Relaxed structures from a DFT study of AlH(CH3)Cl adsorbed on Al-terminated RuAl(100)

They can include metastable forms and reference structures, such as a clean host or a free molecule. Learned potentials proposed many of the starting structures, and made any amorphous part.

A slab (Al49CClH4Ru36), relaxed in rev-vdW-DF2 with the first 48 atoms held:
91
Lattice="10.7907 0 0 -4.1503 9.9606 0 0 0 27.5" pbc="T T F"
Al 0 0 6
Al 4.15 0.83 6
Al 8.3 1.66 6
Al 1.66 2.49 6
Al 5.81 3.32 6
Al -0.83 4.15 6
Al 3.32 4.98 6
Al 7.471 5.81 6
Al 0.83 6.64 6
Al 4.98 7.471 6
Al -1.66 8.3 6
Al 2.49 9.131 6
Ru 2.075 0.415 7.496
Ru 6.225 1.245 7.496
Ru -0.415 2.075 7.496
Ru 3.735 2.905 7.496
Ru 7.886 3.735 7.496
Ru 1.245 4.565 7.496
Ru 5.395 5.395 7.496
Ru -1.245 6.225 7.496
Ru 2.905 7.056 7.496
Ru 7.055 7.886 7.496
Ru 0.415 8.716 7.496
Ru 4.565 9.546 7.496
Al 0 0 8.993
Al 4.15 0.83 8.993
Al 8.3 1.66 8.993
Al 1.66 2.49 8.993
Al 5.81 3.32 8.993
Al -0.83 4.15 8.993
Al 3.32 4.98 8.993
Al 7.471 5.81 8.993
Al 0.83 6.64 8.993
Al 4.98 7.471 8.993
Al -1.66 8.3 8.993
Al 2.49 9.131 8.993
Ru 2.075 0.415 10.489
Ru 6.225 1.245 10.489
Ru -0.415 2.075 10.489
Ru 3.735 2.905 10.489
Ru 7.886 3.735 10.489
Ru 1.245 4.565 10.489
Ru 5.395 5.395 10.489
Ru -1.245 6.225 10.489
Ru 2.905 7.056 10.489
Ru 7.055 7.886 10.489
Ru 0.415 8.716 10.489
Ru 4.565 9.546 10.489
Al 4.154 0.818 11.958
Al 8.3 1.65 11.964
Al 1.661 2.489 11.955
Al 5.811 3.329 11.958
Al -0.83 4.148 11.954
Al 3.315 5.014 11.989
Al 7.457 5.81 11.954
Al 0.862 6.65 11.988
Al 4.951 7.471 12.007
Al -1.651 8.307 11.96
Al 2.5 9.103 12.011
Al 6.632 9.955 11.964
Ru 2.075 0.418 13.516
Ru 6.222 1.263 13.51
Ru -0.411 2.079 13.496
Ru 3.736 2.889 13.494
Ru 7.887 3.735 13.514
Ru 1.247 4.566 13.508
Ru 5.388 5.412 13.515
Ru -1.265 6.218 13.484
Ru 7.069 7.888 13.515
Ru 0.435 8.713 13.528
Ru 4.555 9.528 13.54
Ru 2.916 7.074 13.951
Al 10.781 0.01 14.769
Al 4.146 0.82 14.779
Al 8.315 1.655 14.773
Al 1.652 2.491 14.781
Al 5.812 3.338 14.773
Al -0.828 4.143 14.777
Al 3.346 4.863 14.81
Al 7.465 5.801 14.772
Al 0.694 6.602 14.798
Al -1.648 8.306 14.773
Al 5.136 7.496 14.942
Al 2.467 9.318 14.953
Al 2.82 7.307 16.532
H 2.496 9.027 16.687
Cl 4.979 7.43 17.351
H 0.654 6.394 17.729
C 1.74 6.411 17.927
H 2.056 5.363 18.055
H 1.884 6.923 18.892

A slab (Al49CClH4Ru36), relaxed in rev-vdW-DF2 with the first 48 atoms held:
91
Lattice="10.7907 0 0 -4.1503 9.9606 0 0 0 27.5" pbc="T T F"
Al 0 0 6
Al 4.15 0.83 6
Al 8.3 1.66 6
Al 1.66 2.49 6
Al 5.81 3.32 6
Al -0.83 4.15 6
Al 3.32 4.98 6
Al 7.471 5.81 6
Al 0.83 6.64 6
Al 4.98 7.471 6
Al -1.66 8.3 6
Al 2.49 9.131 6
Ru 2.075 0.415 7.496
Ru 6.225 1.245 7.496
Ru -0.415 2.075 7.496
Ru 3.735 2.905 7.496
Ru 7.886 3.735 7.496
Ru 1.245 4.565 7.496
Ru 5.395 5.395 7.496
Ru -1.245 6.225 7.496
Ru 2.905 7.056 7.496
Ru 7.055 7.886 7.496
Ru 0.415 8.716 7.496
Ru 4.565 9.546 7.496
Al 0 0 8.993
Al 4.15 0.83 8.993
Al 8.3 1.66 8.993
Al 1.66 2.49 8.993
Al 5.81 3.32 8.993
Al -0.83 4.15 8.993
Al 3.32 4.98 8.993
Al 7.471 5.81 8.993
Al 0.83 6.64 8.993
Al 4.98 7.471 8.993
Al -1.66 8.3 8.993
Al 2.49 9.131 8.993
Ru 2.075 0.415 10.489
Ru 6.225 1.245 10.489
Ru -0.415 2.075 10.489
Ru 3.735 2.905 10.489
Ru 7.886 3.735 10.489
Ru 1.245 4.565 10.489
Ru 5.395 5.395 10.489
Ru -1.245 6.225 10.489
Ru 2.905 7.056 10.489
Ru 7.055 7.886 10.489
Ru 0.415 8.716 10.489
Ru 4.565 9.546 10.489
Al 4.149 0.824 11.961
Al 8.299 1.665 11.96
Al 1.658 2.493 11.954
Al 5.812 3.324 11.959
Al -0.841 4.181 11.99
Al 3.318 4.979 11.954
Al 7.5 5.818 12.006
Al 0.798 6.64 11.989
Al 5 7.475 11.959
Al -1.655 8.27 12.01
Al 2.481 9.131 11.96
Al 6.642 9.944 11.961
Ru 2.07 0.429 13.508
Ru 6.224 1.245 13.5
Ru -0.415 2.056 13.497
Ru 3.731 2.906 13.506
Ru 7.881 3.749 13.52
Ru 1.241 4.568 13.506
Ru 5.386 5.393 13.513
Ru 2.93 7.063 13.486
Ru 7.077 7.869 13.534
Ru 0.397 8.71 13.532
Ru 4.557 9.551 13.519
Ru -1.259 6.236 13.951
Al 4.157 0.837 14.777
Al 8.288 1.673 14.778
Al 1.662 2.498 14.776
Al 5.805 3.309 14.772
Al -0.812 4.028 14.811
Al 3.32 4.976 14.774
Al 0.972 6.661 14.799
Al 4.998 7.483 14.77
Al 2.475 9.135 14.776
Al 6.633 9.938 14.774
Al 7.32 5.769 14.942
Al -1.706 8.481 14.953
Al -1.262 6.489 16.531
H -1.63 8.201 16.684
Cl 7.486 5.774 17.352
H 1.086 6.485 17.723
C 0.078 6.086 17.93
H 0.187 4.997 18.068
H -0.249 6.518 18.889

A slab (Al49CClH4Ru36), relaxed in rev-vdW-DF2 with the first 48 atoms held:
91
Lattice="10.7907 0 0 -4.1503 9.9606 0 0 0 27.5" pbc="T T F"
Al 0 0 6
Al 4.15 0.83 6
Al 8.3 1.66 6
Al 1.66 2.49 6
Al 5.81 3.32 6
Al -0.83 4.15 6
Al 3.32 4.98 6
Al 7.471 5.81 6
Al 0.83 6.64 6
Al 4.98 7.471 6
Al -1.66 8.3 6
Al 2.49 9.131 6
Ru 2.075 0.415 7.496
Ru 6.225 1.245 7.496
Ru -0.415 2.075 7.496
Ru 3.735 2.905 7.496
Ru 7.886 3.735 7.496
Ru 1.245 4.565 7.496
Ru 5.395 5.395 7.496
Ru -1.245 6.225 7.496
Ru 2.905 7.056 7.496
Ru 7.055 7.886 7.496
Ru 0.415 8.716 7.496
Ru 4.565 9.546 7.496
Al 0 0 8.993
Al 4.15 0.83 8.993
Al 8.3 1.66 8.993
Al 1.66 2.49 8.993
Al 5.81 3.32 8.993
Al -0.83 4.15 8.993
Al 3.32 4.98 8.993
Al 7.471 5.81 8.993
Al 0.83 6.64 8.993
Al 4.98 7.471 8.993
Al -1.66 8.3 8.993
Al 2.49 9.131 8.993
Ru 2.075 0.415 10.489
Ru 6.225 1.245 10.489
Ru -0.415 2.075 10.489
Ru 3.735 2.905 10.489
Ru 7.886 3.735 10.489
Ru 1.245 4.565 10.489
Ru 5.395 5.395 10.489
Ru -1.245 6.225 10.489
Ru 2.905 7.056 10.489
Ru 7.055 7.886 10.489
Ru 0.415 8.716 10.489
Ru 4.565 9.546 10.489
Al 0.001 0.004 11.966
Al 4.162 0.834 11.977
Al 8.305 1.662 11.968
Al 1.656 2.507 11.979
Al 5.799 3.318 11.973
Al -0.824 4.16 11.979
Al 3.316 4.966 11.979
Al 7.478 5.806 11.966
Al 0.827 6.629 11.978
Al 4.975 7.47 11.963
Al -1.659 8.302 11.987
Al 2.489 9.127 11.966
Ru 2.096 0.443 13.493
Ru 6.23 1.243 13.523
Ru -0.403 2.075 13.54
Ru 7.886 3.739 13.52
Ru 5.397 5.399 13.52
Ru 2.906 7.049 13.533
Ru 7.062 7.882 13.502
Ru 0.405 8.72 13.512
Ru 4.562 9.54 13.517
Ru 3.715 2.872 13.568
Ru 1.244 4.551 13.562
Ru -1.253 6.255 13.554
Al 8.305 1.659 14.781
Al 5.803 3.317 14.778
Al -0.837 4.159 14.795
Al 3.326 4.961 14.794
Al 7.469 5.818 14.798
Al 0.821 6.652 14.796
Al 4.993 7.476 14.79
Al 2.477 9.128 14.785
Al -4.133 9.942 14.758
Al 4.195 0.812 14.907
Al 1.645 2.474 14.938
Al -1.686 8.361 14.957
H 4.146 0.756 16.645
Al -1.425 9.862 17.161
Cl 1.548 1.967 17.288
C -1.193 9.375 19.058
H -0.471 8.551 19.16
H -2.144 9.04 19.501
H 3.322 0.27 19.647

A slab (Al49CClH4Ru36), relaxed in rev-vdW-DF2 with the first 48 atoms held:
91
Lattice="10.7907 0 0 -4.1503 9.9606 0 0 0 27.5" pbc="T T F"
Al 0 0 6
Al 4.15 0.83 6
Al 8.3 1.66 6
Al 1.66 2.49 6
Al 5.81 3.32 6
Al -0.83 4.15 6
Al 3.32 4.98 6
Al 7.471 5.81 6
Al 0.83 6.64 6
Al 4.98 7.471 6
Al -1.66 8.3 6
Al 2.49 9.131 6
Ru 2.075 0.415 7.496
Ru 6.225 1.245 7.496
Ru -0.415 2.075 7.496
Ru 3.735 2.905 7.496
Ru 7.886 3.735 7.496
Ru 1.245 4.565 7.496
Ru 5.395 5.395 7.496
Ru -1.245 6.225 7.496
Ru 2.905 7.056 7.496
Ru 7.055 7.886 7.496
Ru 0.415 8.716 7.496
Ru 4.565 9.546 7.496
Al 0 0 8.993
Al 4.15 0.83 8.993
Al 8.3 1.66 8.993
Al 1.66 2.49 8.993
Al 5.81 3.32 8.993
Al -0.83 4.15 8.993
Al 3.32 4.98 8.993
Al 7.471 5.81 8.993
Al 0.83 6.64 8.993
Al 4.98 7.471 8.993
Al -1.66 8.3 8.993
Al 2.49 9.131 8.993
Ru 2.075 0.415 10.489
Ru 6.225 1.245 10.489
Ru -0.415 2.075 10.489
Ru 3.735 2.905 10.489
Ru 7.886 3.735 10.489
Ru 1.245 4.565 10.489
Ru 5.395 5.395 10.489
Ru -1.245 6.225 10.489
Ru 2.905 7.056 10.489
Ru 7.055 7.886 10.489
Ru 0.415 8.716 10.489
Ru 4.565 9.546 10.489
Al 4.152 0.831 11.954
Al 8.302 1.67 11.964
Al 1.655 2.502 11.954
Al 5.82 3.324 11.964
Al -0.842 4.177 12.007
Al 3.313 4.977 11.959
Al 7.5 5.812 12.011
Al 0.797 6.633 11.989
Al 4.993 7.472 11.958
Al -1.656 8.267 11.988
Al 2.491 9.13 11.955
Al 6.638 9.95 11.96
Ru 2.074 0.437 13.484
Ru 6.223 1.24 13.496
Ru -0.412 2.062 13.515
Ru 3.736 2.903 13.514
Ru 7.897 3.751 13.54
Ru 1.227 4.566 13.515
Ru 5.377 5.392 13.509
Ru 2.92 7.061 13.495
Ru 7.066 7.868 13.528
Ru 0.415 8.714 13.508
Ru 4.562 9.544 13.516
Ru -1.258 6.209 13.95
Al 4.158 0.831 14.778
Al 8.287 1.665 14.77
Al 1.667 2.499 14.772
Al 5.821 3.308 14.774
Al 3.304 4.972 14.773
Al 0.948 6.662 14.81
Al 4.988 7.478 14.779
Al -1.677 8.441 14.798
Al 2.486 9.137 14.781
Al 6.641 9.948 14.773
Al -0.793 3.997 14.942
Al 7.289 5.759 14.953
Al -1.511 6.209 16.531
H 7.568 5.841 16.685
Cl -0.79 4.169 17.351
H -1.554 8.548 17.735
C -1.116 7.554 17.927
H -0.029 7.699 18.044
H -1.517 7.207 18.893
